Relaxed structures from a DFT study of these cases:
- a 2-atom Mo cluster on bare rutile TiO2(110)
- a single Mo adatom on bare rutile TiO2(110)
- a 3-atom Mo cluster on bare rutile TiO2(110)
- a 4-atom Mo cluster on bare rutile TiO2(110)
- a 5-atom Mo cluster on bare rutile TiO2(110)
- a 6-atom Mo cluster on bare rutile TiO2(110)

They can include metastable forms and reference structures, such as a clean host or a free molecule. Learned potentials proposed many of the starting structures, and made any amorphous part.

A slab (H12Mo4O78Ti36, net moment 1.5 μB), relaxed in r2SCAN+rVV10 with the first 54 atoms held:
130
Lattice="10.9719 0 0 3.3121 10.4601 0 0 0 28.6" pbc="T T F"
H 0.693 0.504 2
H 3.074 2.247 2
H 5.455 3.991 2
H 7.836 5.734 2
H 10.216 7.477 2
H 12.597 9.221 2
H 6.2 1.511 2.433
O 2.484 1.582 2.391
O 4.865 3.325 2.391
H 8.581 3.255 2.433
H 10.962 4.998 2.433
O 7.245 5.068 2.391
H 2.371 6.741 2.433
O 9.626 6.812 2.391
H 4.751 8.485 2.433
O 12.007 8.555 2.391
H 7.132 10.228 2.433
O 3.415 10.298 2.391
O 6.676 0.872 3.001
O 9.057 2.615 3.001
O 11.438 4.358 3.001
O 2.846 6.102 3.001
O 5.227 7.845 3.001
O 7.608 9.588 3.001
Ti 0 0 4.27
Ti 5.486 0 4.27
O 9.032 0.152 4.27
O 4.321 1.591 4.27
Ti 2.381 1.743 4.27
Ti 7.867 1.743 4.27
O 11.413 1.895 4.27
O 6.701 3.335 4.27
Ti 4.761 3.487 4.27
Ti 10.247 3.487 4.27
O 2.821 3.639 4.27
O 9.082 5.078 4.27
Ti 1.656 5.23 4.27
Ti 7.142 5.23 4.27
O 5.202 5.382 4.27
O 11.463 6.822 4.27
Ti 4.037 6.973 4.27
Ti 9.523 6.973 4.27
O 7.583 7.125 4.27
O 2.871 8.565 4.27
Ti 6.417 8.717 4.27
Ti 11.903 8.717 4.27
O 9.964 8.869 4.27
O 5.252 10.308 4.27
O 6.676 0.872 5.538
O 9.057 2.615 5.538
O 11.438 4.358 5.538
O 2.846 6.102 5.538
O 5.227 7.845 5.538
O 7.608 9.588 5.538
O 2.397 1.709 6.285
O 4.797 3.471 6.291
O 7.169 5.213 6.306
O 9.542 6.95 6.304
O 11.933 8.697 6.297
O 3.351 10.439 6.298
Ti 3.555 2.582 7.42
Ti 10.754 7.846 7.427
O 8.633 0.702 7.525
O 11.018 2.454 7.548
Ti 9.065 2.591 7.548
O 2.422 4.185 7.535
Ti 5.963 4.33 7.475
Ti 11.46 4.359 7.543
O 4.81 5.922 7.535
Ti 8.344 6.083 7.483
O 7.197 7.666 7.537
O 9.577 9.414 7.531
Ti 13.17 9.605 7.506
Ti 1.176 0.843 7.582
O 4.759 1.013 7.582
O 7.126 2.757 7.566
O 9.502 4.506 7.558
O 11.892 6.254 7.571
Ti 5.242 7.814 7.564
O 3.302 7.984 7.599
Ti 7.631 9.582 7.574
O 5.689 9.726 7.604
Ti 6.7 0.844 7.662
Ti 2.869 6.079 7.712
O 10.934 0.013 8.81
O 2.428 1.775 8.774
O 4.8 3.5 8.838
O 11.874 8.72 8.836
O 7.158 5.216 8.851
O 9.538 6.96 8.857
O 9.037 2.59 9.538
O 11.433 4.392 9.536
O 5.288 7.717 9.544
O 6.759 0.827 9.602
O 2.881 6.024 9.594
O 7.729 9.504 9.557
Ti 2.564 1.72 10.612
Ti 4.874 3.518 10.641
Ti 10.203 3.554 10.629
Ti 9.545 6.937 10.644
Ti 11.918 8.618 10.614
O 5.368 10.302 10.624
O 11.553 1.937 10.699
Ti 7.12 5.173 10.664
Ti 6.512 8.591 10.682
O 2.824 8.493 10.829
Ti 3.379 10.406 10.834
O 4.418 1.6 10.91
Ti 7.791 1.639 10.968
O 2.914 3.589 10.979
O 9.099 5.062 11.01
Ti 1.75 5.18 11.042
O 11.443 6.78 11.002
O 7.645 7.071 11.031
O 6.794 3.315 11.084
O 5.26 5.38 11.121
Ti 4.059 6.975 11.057
O 9.965 8.761 11.054
Ti 8.764 10.378 11.126
O 12.282 10.421 11.166
O 9.413 2.319 12.129
O 11.512 4.136 12.121
O 2.849 6.099 12.137
O 5.137 8.117 12.09
O 7.393 9.674 12.124
O 6.691 0.825 12.163
Mo 11.604 2.185 12.74
Mo 5.129 10.172 12.816
Mo 10.048 0.53 13.031
Mo 1.073 0.608 14.66

A slab (H12Mo4O78Ti36, net moment 1.5 μB), relaxed in r2SCAN+rVV10 with the first 54 atoms held:
130
Lattice="10.9719 0 0 3.3121 10.4601 0 0 0 28.6" pbc="T T F"
H 0.693 0.504 2
H 3.074 2.247 2
H 5.455 3.991 2
H 7.836 5.734 2
H 10.216 7.477 2
H 12.597 9.221 2
H 6.2 1.511 2.433
O 2.484 1.582 2.391
O 4.865 3.325 2.391
H 8.581 3.255 2.433
H 10.962 4.998 2.433
O 7.245 5.068 2.391
H 2.371 6.741 2.433
O 9.626 6.812 2.391
H 4.751 8.485 2.433
O 12.007 8.555 2.391
H 7.132 10.228 2.433
O 3.415 10.298 2.391
O 6.676 0.872 3.001
O 9.057 2.615 3.001
O 11.438 4.358 3.001
O 2.846 6.102 3.001
O 5.227 7.845 3.001
O 7.608 9.588 3.001
Ti 0 0 4.27
Ti 5.486 0 4.27
O 9.032 0.152 4.27
O 4.321 1.591 4.27
Ti 2.381 1.743 4.27
Ti 7.867 1.743 4.27
O 11.413 1.895 4.27
O 6.701 3.335 4.27
Ti 4.761 3.487 4.27
Ti 10.247 3.487 4.27
O 2.821 3.639 4.27
O 9.082 5.078 4.27
Ti 1.656 5.23 4.27
Ti 7.142 5.23 4.27
O 5.202 5.382 4.27
O 11.463 6.822 4.27
Ti 4.037 6.973 4.27
Ti 9.523 6.973 4.27
O 7.583 7.125 4.27
O 2.871 8.565 4.27
Ti 6.417 8.717 4.27
Ti 11.903 8.717 4.27
O 9.964 8.869 4.27
O 5.252 10.308 4.27
O 6.676 0.872 5.538
O 9.057 2.615 5.538
O 11.438 4.358 5.538
O 2.846 6.102 5.538
O 5.227 7.845 5.538
O 7.608 9.588 5.538
O 2.393 1.74 6.308
O 4.778 3.49 6.3
O 7.166 5.247 6.305
O 9.514 6.957 6.294
O 11.913 8.718 6.299
O 3.327 10.458 6.31
Ti 3.619 2.64 7.434
Ti 10.663 7.796 7.44
Ti 13.082 9.567 7.449
Ti 1.211 0.867 7.468
O 4.742 1.037 7.54
O 11.017 2.438 7.544
Ti 9.057 2.596 7.533
O 7.129 2.763 7.538
Ti 6.029 4.405 7.503
Ti 11.463 4.356 7.547
O 3.28 8.005 7.538
O 5.666 9.758 7.548
O 8.632 0.7 7.561
O 2.434 4.193 7.557
O 9.518 4.506 7.577
O 4.797 5.945 7.586
Ti 8.325 6.07 7.628
O 11.877 6.248 7.553
O 7.17 7.695 7.6
Ti 5.223 7.838 7.551
O 9.562 9.437 7.572
Ti 7.631 9.595 7.554
Ti 6.677 0.88 7.704
Ti 2.849 6.105 7.71
O 4.779 3.434 8.847
O 7.154 5.159 8.822
O 9.565 7.01 8.803
O 2.388 1.742 8.868
O 11.952 8.716 8.853
O 3.325 10.457 8.868
O 9.051 2.565 9.526
O 11.512 4.301 9.533
O 5.126 7.916 9.529
O 7.595 9.708 9.538
O 6.677 0.935 9.602
O 2.807 6.119 9.585
Ti 2.386 1.758 10.646
Ti 10.3 3.4 10.617
Ti 4.723 3.507 10.626
O 7.584 7.19 10.575
Ti 11.953 8.72 10.628
Ti 6.37 8.794 10.639
Ti 3.316 10.45 10.647
O 9.204 5.152 10.691
Ti 9.523 7.124 10.698
O 5.143 5.334 10.842
Ti 7.155 5.256 10.877
O 10.063 8.936 10.899
O 9.083 0.161 11.023
Ti 7.809 1.691 11.015
O 11.42 1.865 11.004
O 2.809 3.601 11.019
Ti 12.639 5.273 11.046
O 11.467 6.909 10.99
Ti 4.079 6.954 11.038
O 2.886 8.626 11.046
O 5.224 10.352 11.013
O 4.243 1.592 11.055
Ti 8.744 10.448 11.103
O 6.528 3.295 11.191
O 8.933 2.907 12.081
O 11.287 4.456 12.11
O 2.855 6.103 12.124
O 5.458 7.678 12.07
O 7.666 9.327 12.082
O 6.68 0.844 12.162
Mo 9.445 5.159 12.76
Mo 7.429 7.068 12.757
Mo 7.451 4.153 13.114
Mo 8.109 6.039 14.636

A slab (H12Mo4O78Ti36, net moment 2 μB), relaxed in PBEsol with the first 54 atoms held:
130
Lattice="10.9719 0 0 3.3121 10.4601 0 0 0 28.6" pbc="T T F"
H 0.693 0.504 2
H 3.074 2.247 2
H 5.455 3.991 2
H 7.836 5.734 2
H 10.216 7.477 2
H 12.597 9.221 2
H 6.2 1.511 2.433
O 2.484 1.582 2.391
O 4.865 3.325 2.391
H 8.581 3.255 2.433
H 10.962 4.998 2.433
O 7.245 5.068 2.391
H 2.371 6.741 2.433
O 9.626 6.812 2.391
H 4.751 8.485 2.433
O 12.007 8.555 2.391
H 7.132 10.228 2.433
O 3.415 10.298 2.391
O 6.676 0.872 3.001
O 9.057 2.615 3.001
O 11.438 4.358 3.001
O 2.846 6.102 3.001
O 5.227 7.845 3.001
O 7.608 9.588 3.001
Ti 0 0 4.27
Ti 5.486 0 4.27
O 9.032 0.152 4.27
O 4.321 1.591 4.27
Ti 2.381 1.743 4.27
Ti 7.867 1.743 4.27
O 11.413 1.895 4.27
O 6.701 3.335 4.27
Ti 4.761 3.487 4.27
Ti 10.247 3.487 4.27
O 2.821 3.639 4.27
O 9.082 5.078 4.27
Ti 1.656 5.23 4.27
Ti 7.142 5.23 4.27
O 5.202 5.382 4.27
O 11.463 6.822 4.27
Ti 4.037 6.973 4.27
Ti 9.523 6.973 4.27
O 7.583 7.125 4.27
O 2.871 8.565 4.27
Ti 6.417 8.717 4.27
Ti 11.903 8.717 4.27
O 9.964 8.869 4.27
O 5.252 10.308 4.27
O 6.676 0.872 5.538
O 9.057 2.615 5.538
O 11.438 4.358 5.538
O 2.846 6.102 5.538
O 5.227 7.845 5.538
O 7.608 9.588 5.538
O 2.389 1.732 6.303
O 4.772 3.468 6.314
O 7.162 5.22 6.314
O 9.552 6.971 6.316
O 11.933 8.707 6.305
O 3.332 10.449 6.295
Ti 5.958 4.33 7.445
Ti 8.374 6.105 7.447
Ti 1.189 0.818 7.527
Ti 3.528 2.579 7.469
Ti 9.084 2.614 7.534
O 9.503 4.521 7.545
O 4.81 5.923 7.53
O 7.203 7.671 7.544
Ti 5.236 7.816 7.527
Ti 10.796 7.863 7.474
O 9.578 9.426 7.548
Ti 13.137 9.613 7.534
O 8.619 0.711 7.57
Ti 6.67 0.863 7.556
O 4.734 1.018 7.554
O 11.01 2.456 7.572
O 7.111 2.774 7.552
O 2.42 4.187 7.572
Ti 2.861 6.091 7.648
O 11.892 6.258 7.582
O 3.303 7.988 7.579
Ti 7.64 9.574 7.592
O 5.693 9.731 7.581
Ti 11.454 4.349 7.66
O 2.416 1.742 8.848
O 3.328 10.452 8.78
O 4.783 3.499 8.865
O 7.155 5.225 8.87
O 9.528 6.95 8.869
O 11.899 8.704 8.856
O 9.031 2.698 9.519
O 5.285 7.734 9.512
O 6.596 0.895 9.568
O 11.423 4.394 9.592
O 2.896 6.052 9.588
O 7.713 9.542 9.587
Ti 7.777 1.827 10.649
Ti 4.78 3.51 10.635
Ti 7.153 5.222 10.638
Ti 9.533 6.931 10.64
O 9.011 0.155 10.67
Ti 2.509 1.784 10.698
Ti 6.486 8.576 10.672
Ti 11.805 8.655 10.712
O 5.3 10.286 10.673
Ti 3.326 10.455 10.726
O 11.507 1.938 10.893
Ti 10.215 3.554 10.938
Ti 4.051 6.863 10.94
O 2.803 8.501 10.923
O 4.406 1.666 11.032
O 6.707 3.368 11.013
O 2.899 3.643 11.013
O 11.411 6.792 11.022
O 7.607 7.072 11.028
O 9.906 8.773 11.044
O 9.04 5.081 11.077
Ti 1.653 5.202 11.069
O 5.271 5.357 11.077
Ti 8.791 10.436 11.121
O 6.93 0.705 12.11
O 9.166 2.411 12.064
O 11.483 4.213 12.143
O 2.826 6.189 12.139
O 5.159 8.027 12.052
O 7.38 9.755 12.136
Mo 9.061 0.29 12.66
Mo 5.249 10.181 12.666
Mo 11.311 1.424 12.847
Mo 3.008 9.059 12.869

A slab (H12Mo4O78Ti36, net moment 2 μB), relaxed in rev-vdW-DF2 with the first 54 atoms held:
130
Lattice="10.9719 0 0 3.3121 10.4601 0 0 0 28.6" pbc="T T F"
H 0.693 0.504 2
H 3.074 2.247 2
H 5.455 3.991 2
H 7.836 5.734 2
H 10.216 7.477 2
H 12.597 9.221 2
H 6.2 1.511 2.433
O 2.484 1.582 2.391
O 4.865 3.325 2.391
H 8.581 3.255 2.433
H 10.962 4.998 2.433
O 7.245 5.068 2.391
H 2.371 6.741 2.433
O 9.626 6.812 2.391
H 4.751 8.485 2.433
O 12.007 8.555 2.391
H 7.132 10.228 2.433
O 3.415 10.298 2.391
O 6.676 0.872 3.001
O 9.057 2.615 3.001
O 11.438 4.358 3.001
O 2.846 6.102 3.001
O 5.227 7.845 3.001
O 7.608 9.588 3.001
Ti 0 0 4.27
Ti 5.486 0 4.27
O 9.032 0.152 4.27
O 4.321 1.591 4.27
Ti 2.381 1.743 4.27
Ti 7.867 1.743 4.27
O 11.413 1.895 4.27
O 6.701 3.335 4.27
Ti 4.761 3.487 4.27
Ti 10.247 3.487 4.27
O 2.821 3.639 4.27
O 9.082 5.078 4.27
Ti 1.656 5.23 4.27
Ti 7.142 5.23 4.27
O 5.202 5.382 4.27
O 11.463 6.822 4.27
Ti 4.037 6.973 4.27
Ti 9.523 6.973 4.27
O 7.583 7.125 4.27
O 2.871 8.565 4.27
Ti 6.417 8.717 4.27
Ti 11.903 8.717 4.27
O 9.964 8.869 4.27
O 5.252 10.308 4.27
O 6.676 0.872 5.538
O 9.057 2.615 5.538
O 11.438 4.358 5.538
O 2.846 6.102 5.538
O 5.227 7.845 5.538
O 7.608 9.588 5.538
O 2.387 1.73 6.317
O 4.773 3.469 6.324
O 7.164 5.218 6.324
O 9.552 6.968 6.325
O 11.935 8.708 6.319
O 3.33 10.449 6.313
Ti 3.529 2.584 7.483
Ti 9.076 2.622 7.548
Ti 5.952 4.343 7.469
Ti 8.366 6.113 7.47
Ti 5.231 7.827 7.542
Ti 10.788 7.867 7.487
O 8.624 0.709 7.587
Ti 1.177 0.829 7.554
Ti 6.671 0.866 7.582
O 4.735 1.02 7.577
O 11.013 2.453 7.594
O 7.113 2.774 7.574
O 2.422 4.184 7.597
O 9.503 4.521 7.572
O 4.811 5.921 7.552
O 11.892 6.257 7.609
O 7.202 7.668 7.564
O 3.301 7.988 7.6
O 9.578 9.421 7.567
Ti 7.636 9.579 7.631
Ti 13.134 9.62 7.565
O 5.689 9.732 7.6
Ti 11.45 4.352 7.707
Ti 2.858 6.092 7.688
O 3.328 10.45 8.832
O 2.415 1.741 8.884
O 4.783 3.498 8.898
O 7.154 5.224 8.903
O 9.529 6.949 8.9
O 11.901 8.703 8.891
O 5.281 7.741 9.546
O 6.607 0.892 9.595
O 9.035 2.691 9.554
O 11.427 4.386 9.637
O 2.897 6.055 9.63
O 7.701 9.543 9.617
O 9.008 0.154 10.747
Ti 2.505 1.782 10.733
Ti 7.782 1.819 10.695
Ti 4.78 3.506 10.675
Ti 7.152 5.22 10.683
Ti 9.533 6.931 10.68
Ti 6.477 8.576 10.723
Ti 11.807 8.654 10.747
O 5.303 10.284 10.756
Ti 3.326 10.453 10.798
O 11.505 1.935 10.966
Ti 10.207 3.542 10.993
Ti 4.051 6.868 10.993
O 2.805 8.501 10.993
O 4.402 1.658 11.073
O 6.706 3.365 11.06
O 2.895 3.642 11.065
O 9.042 5.078 11.128
Ti 1.65 5.197 11.147
O 5.27 5.357 11.124
O 11.414 6.789 11.075
O 7.608 7.073 11.077
O 9.908 8.778 11.084
Ti 8.79 10.433 11.187
O 9.147 2.422 12.12
O 5.174 8.011 12.107
O 6.91 0.718 12.177
O 11.476 4.212 12.221
O 2.83 6.188 12.215
O 7.399 9.737 12.206
Mo 9.059 0.285 12.765
Mo 5.247 10.182 12.776
Mo 11.323 1.429 12.952
Mo 2.994 9.048 12.971

A slab (H12Mo4O78Ti36), relaxed in PBEsol with the first 54 atoms held:
130
Lattice="10.9719 0 0 3.3121 10.4601 0 0 0 28.6" pbc="T T F"
H 0.693 0.504 2
H 3.074 2.247 2
H 5.455 3.991 2
H 7.836 5.734 2
H 10.216 7.477 2
H 12.597 9.221 2
H 6.2 1.511 2.433
O 2.484 1.582 2.391
O 4.865 3.325 2.391
H 8.581 3.255 2.433
H 10.962 4.998 2.433
O 7.245 5.068 2.391
H 2.371 6.741 2.433
O 9.626 6.812 2.391
H 4.751 8.485 2.433
O 12.007 8.555 2.391
H 7.132 10.228 2.433
O 3.415 10.298 2.391
O 6.676 0.872 3.001
O 9.057 2.615 3.001
O 11.438 4.358 3.001
O 2.846 6.102 3.001
O 5.227 7.845 3.001
O 7.608 9.588 3.001
Ti 0 0 4.27
Ti 5.486 0 4.27
O 9.032 0.152 4.27
O 4.321 1.591 4.27
Ti 2.381 1.743 4.27
Ti 7.867 1.743 4.27
O 11.413 1.895 4.27
O 6.701 3.335 4.27
Ti 4.761 3.487 4.27
Ti 10.247 3.487 4.27
O 2.821 3.639 4.27
O 9.082 5.078 4.27
Ti 1.656 5.23 4.27
Ti 7.142 5.23 4.27
O 5.202 5.382 4.27
O 11.463 6.822 4.27
Ti 4.037 6.973 4.27
Ti 9.523 6.973 4.27
O 7.583 7.125 4.27
O 2.871 8.565 4.27
Ti 6.417 8.717 4.27
Ti 11.903 8.717 4.27
O 9.964 8.869 4.27
O 5.252 10.308 4.27
O 6.676 0.872 5.538
O 9.057 2.615 5.538
O 11.438 4.358 5.538
O 2.846 6.102 5.538
O 5.227 7.845 5.538
O 7.608 9.588 5.538
O 2.39 1.701 6.29
O 4.802 3.474 6.303
O 7.169 5.216 6.322
O 9.542 6.953 6.317
O 11.931 8.694 6.306
O 3.356 10.443 6.305
Ti 3.543 2.567 7.41
Ti 10.767 7.847 7.442
O 8.633 0.703 7.527
Ti 9.067 2.59 7.536
O 2.423 4.184 7.532
Ti 5.966 4.327 7.468
Ti 11.466 4.355 7.526
O 4.813 5.921 7.541
Ti 8.363 6.085 7.479
O 7.199 7.667 7.547
Ti 5.244 7.811 7.54
O 9.577 9.414 7.537
Ti 13.174 9.607 7.498
Ti 1.174 0.836 7.6
Ti 6.698 0.843 7.635
O 4.758 1.015 7.583
O 11.016 2.455 7.56
O 7.123 2.761 7.573
O 9.5 4.509 7.561
O 11.891 6.256 7.572
O 3.303 7.984 7.597
Ti 7.634 9.577 7.555
O 5.69 9.726 7.614
Ti 2.871 6.08 7.696
O 10.928 0.006 8.814
O 2.432 1.782 8.778
O 4.795 3.505 8.857
O 7.165 5.218 8.878
O 9.537 6.957 8.88
O 11.873 8.725 8.85
O 11.435 4.404 9.542
O 5.283 7.709 9.55
O 6.769 0.821 9.61
O 9.034 2.588 9.552
O 2.873 6.026 9.597
O 7.742 9.508 9.571
Ti 2.563 1.699 10.62
Ti 4.823 3.504 10.633
Ti 10.22 3.543 10.613
Ti 11.907 8.628 10.626
O 5.361 10.294 10.591
O 11.557 1.94 10.669
Ti 7.16 5.193 10.661
Ti 9.557 6.933 10.659
Ti 6.508 8.592 10.654
Ti 3.376 10.405 10.828
O 4.436 1.625 10.911
O 2.816 8.485 10.85
Ti 7.782 1.632 10.953
O 6.769 3.335 11.037
O 2.937 3.59 10.987
O 9.086 5.048 11.032
Ti 1.748 5.202 11.036
O 11.447 6.779 11.03
Ti 4.053 6.99 11.037
O 7.629 7.055 11.043
O 5.292 5.354 11.065
O 9.949 8.758 11.081
Ti 8.762 10.37 11.13
O 12.272 10.419 11.204
O 9.445 2.301 12.147
O 11.532 4.123 12.117
O 2.878 6.081 12.13
O 5.127 8.134 12.083
O 7.356 9.704 12.124
O 6.676 0.842 12.159
Mo 11.612 2.18 12.695
Mo 5.152 10.168 12.76
Mo 10.057 0.528 13.024
Mo 1.09 0.635 14.61

A slab (H12Mo4O78Ti36), relaxed in rev-vdW-DF2 with the first 54 atoms held:
130
Lattice="10.9719 0 0 3.3121 10.4601 0 0 0 28.6" pbc="T T F"
H 0.693 0.504 2
H 3.074 2.247 2
H 5.455 3.991 2
H 7.836 5.734 2
H 10.216 7.477 2
H 12.597 9.221 2
H 6.2 1.511 2.433
O 2.484 1.582 2.391
O 4.865 3.325 2.391
H 8.581 3.255 2.433
H 10.962 4.998 2.433
O 7.245 5.068 2.391
H 2.371 6.741 2.433
O 9.626 6.812 2.391
H 4.751 8.485 2.433
O 12.007 8.555 2.391
H 7.132 10.228 2.433
O 3.415 10.298 2.391
O 6.676 0.872 3.001
O 9.057 2.615 3.001
O 11.438 4.358 3.001
O 2.846 6.102 3.001
O 5.227 7.845 3.001
O 7.608 9.588 3.001
Ti 0 0 4.27
Ti 5.486 0 4.27
O 9.032 0.152 4.27
O 4.321 1.591 4.27
Ti 2.381 1.743 4.27
Ti 7.867 1.743 4.27
O 11.413 1.895 4.27
O 6.701 3.335 4.27
Ti 4.761 3.487 4.27
Ti 10.247 3.487 4.27
O 2.821 3.639 4.27
O 9.082 5.078 4.27
Ti 1.656 5.23 4.27
Ti 7.142 5.23 4.27
O 5.202 5.382 4.27
O 11.463 6.822 4.27
Ti 4.037 6.973 4.27
Ti 9.523 6.973 4.27
O 7.583 7.125 4.27
O 2.871 8.565 4.27
Ti 6.417 8.717 4.27
Ti 11.903 8.717 4.27
O 9.964 8.869 4.27
O 5.252 10.308 4.27
O 6.676 0.872 5.538
O 9.057 2.615 5.538
O 11.438 4.358 5.538
O 2.846 6.102 5.538
O 5.227 7.845 5.538
O 7.608 9.588 5.538
O 2.392 1.701 6.305
O 4.801 3.471 6.317
O 7.17 5.213 6.335
O 9.544 6.949 6.328
O 11.935 8.693 6.319
O 3.354 10.439 6.32
Ti 3.542 2.575 7.432
O 8.633 0.7 7.547
Ti 5.96 4.338 7.491
Ti 11.458 4.361 7.548
Ti 8.353 6.098 7.504
Ti 10.76 7.853 7.457
Ti 13.167 9.612 7.53
Ti 1.164 0.844 7.616
O 4.758 1.016 7.612
O 11.017 2.453 7.577
Ti 9.06 2.597 7.551
O 7.123 2.76 7.597
O 2.426 4.181 7.558
O 9.502 4.507 7.582
O 4.815 5.918 7.563
O 11.894 6.254 7.598
O 7.2 7.664 7.563
Ti 5.237 7.821 7.565
O 3.302 7.982 7.625
O 9.579 9.411 7.558
Ti 7.631 9.584 7.584
O 5.689 9.726 7.636
Ti 6.7 0.846 7.687
Ti 2.869 6.078 7.745
O 2.428 1.78 8.817
O 10.928 0.011 8.856
O 4.796 3.503 8.895
O 7.167 5.219 8.915
O 9.537 6.956 8.913
O 11.872 8.723 8.882
O 9.04 2.579 9.584
O 11.441 4.392 9.581
O 2.878 6.02 9.642
O 5.287 7.714 9.584
O 7.738 9.505 9.606
O 6.771 0.819 9.652
Ti 2.557 1.702 10.658
O 11.553 1.938 10.746
Ti 4.83 3.496 10.679
Ti 10.22 3.532 10.658
Ti 7.162 5.194 10.708
Ti 9.556 6.929 10.701
Ti 6.505 8.596 10.705
Ti 11.912 8.621 10.664
O 5.364 10.291 10.661
O 2.826 8.482 10.889
Ti 3.373 10.402 10.887
O 4.435 1.613 10.959
Ti 7.797 1.633 11.017
O 2.931 3.59 11.042
O 6.771 3.332 11.092
O 9.091 5.039 11.08
Ti 1.742 5.193 11.103
O 5.288 5.355 11.125
O 11.45 6.774 11.073
Ti 4.059 6.979 11.103
O 7.63 7.058 11.098
O 9.954 8.759 11.131
Ti 8.771 10.366 11.193
O 12.272 10.422 11.236
O 6.684 0.844 12.232
O 9.416 2.304 12.201
O 11.527 4.13 12.189
O 2.873 6.084 12.205
O 5.135 8.118 12.151
O 7.374 9.692 12.194
Mo 11.609 2.18 12.799
Mo 5.15 10.165 12.858
Mo 10.044 0.517 13.102
Mo 1.081 0.622 14.719

A slab (H12Mo5O78Ti36, net moment 2 μB), relaxed in r2SCAN+rVV10 with the first 54 atoms held:
131
Lattice="10.9719 0 0 3.3121 10.4601 0 0 0 28.6" pbc="T T F"
H 0.693 0.504 2
H 3.074 2.247 2
H 5.455 3.991 2
H 7.836 5.734 2
H 10.216 7.477 2
H 12.597 9.221 2
H 6.2 1.511 2.433
O 2.484 1.582 2.391
O 4.865 3.325 2.391
H 8.581 3.255 2.433
H 10.962 4.998 2.433
O 7.245 5.068 2.391
H 2.371 6.741 2.433
O 9.626 6.812 2.391
H 4.751 8.485 2.433
O 12.007 8.555 2.391
H 7.132 10.228 2.433
O 3.415 10.298 2.391
O 6.676 0.872 3.001
O 9.057 2.615 3.001
O 11.438 4.358 3.001
O 2.846 6.102 3.001
O 5.227 7.845 3.001
O 7.608 9.588 3.001
Ti 0 0 4.27
Ti 5.486 0 4.27
O 9.032 0.152 4.27
O 4.321 1.591 4.27
Ti 2.381 1.743 4.27
Ti 7.867 1.743 4.27
O 11.413 1.895 4.27
O 6.701 3.335 4.27
Ti 4.761 3.487 4.27
Ti 10.247 3.487 4.27
O 2.821 3.639 4.27
O 9.082 5.078 4.27
Ti 1.656 5.23 4.27
Ti 7.142 5.23 4.27
O 5.202 5.382 4.27
O 11.463 6.822 4.27
Ti 4.037 6.973 4.27
Ti 9.523 6.973 4.27
O 7.583 7.125 4.27
O 2.871 8.565 4.27
Ti 6.417 8.717 4.27
Ti 11.903 8.717 4.27
O 9.964 8.869 4.27
O 5.252 10.308 4.27
O 6.676 0.872 5.538
O 9.057 2.615 5.538
O 11.438 4.358 5.538
O 2.846 6.102 5.538
O 5.227 7.845 5.538
O 7.608 9.588 5.538
O 2.405 1.721 6.298
O 4.8 3.476 6.297
O 7.183 5.227 6.307
O 9.535 6.947 6.307
O 11.91 8.691 6.296
O 3.329 10.433 6.3
Ti 1.198 0.825 7.447
Ti 3.619 2.629 7.408
O 8.63 0.698 7.538
O 11.023 2.439 7.507
O 2.442 4.19 7.519
Ti 11.447 4.33 7.518
Ti 6.061 4.396 7.506
O 4.805 5.943 7.536
Ti 5.224 7.831 7.538
Ti 10.676 7.766 7.508
O 3.291 7.983 7.548
Ti 13.046 9.542 7.463
Ti 7.654 9.577 7.529
O 4.751 1.022 7.565
Ti 9.075 2.584 7.564
O 7.139 2.754 7.576
O 9.527 4.488 7.597
Ti 2.875 6.085 7.602
Ti 8.337 6.09 7.642
O 11.903 6.237 7.589
O 7.168 7.69 7.578
O 9.562 9.435 7.561
O 5.678 9.742 7.557
Ti 6.689 0.867 7.697
O 0.013 0.008 8.833
O 2.394 1.749 8.844
O 4.756 3.472 8.835
O 7.134 5.192 8.841
O 9.53 6.999 8.815
O 11.937 8.733 8.841
O 9.116 2.5 9.542
O 11.537 4.249 9.501
O 5.155 7.86 9.54
O 7.637 9.623 9.534
O 6.707 0.883 9.606
O 2.926 6.055 9.587
Ti 2.393 1.727 10.612
Ti 4.766 3.47 10.604
Ti 6.31 8.795 10.614
Ti 3.312 10.446 10.625
O 9.106 5.02 10.745
Ti 1.722 5.1 10.731
O 11.526 6.81 10.743
Ti 12.046 8.783 10.682
Ti 10.27 3.305 10.762
Ti 9.521 6.976 10.809
O 7.528 7.072 10.766
Ti 5.433 0.046 10.982
O 4.289 1.608 11.021
O 11.499 1.872 11.043
O 6.622 3.261 10.97
O 2.849 3.578 11.023
Ti 7.113 5.127 10.96
O 5.149 5.288 11.016
O 2.967 8.594 11.038
O 10.062 8.913 10.968
O 5.286 10.343 10.965
O 9.101 0.182 11.081
Ti 7.855 1.694 11.087
Ti 4.031 6.938 11.107
O 9.057 2.831 12.095
O 11.369 4.508 12.076
O 5.479 7.777 12.095
O 7.696 9.457 12.099
O 6.709 0.761 12.179
O 2.69 6.222 12.15
Mo 9.467 5.266 12.734
Mo 11.508 6.766 12.751
Mo 7.485 7.302 12.781
Mo 9.935 8.436 12.941
Mo 7.268 5.262 13.65
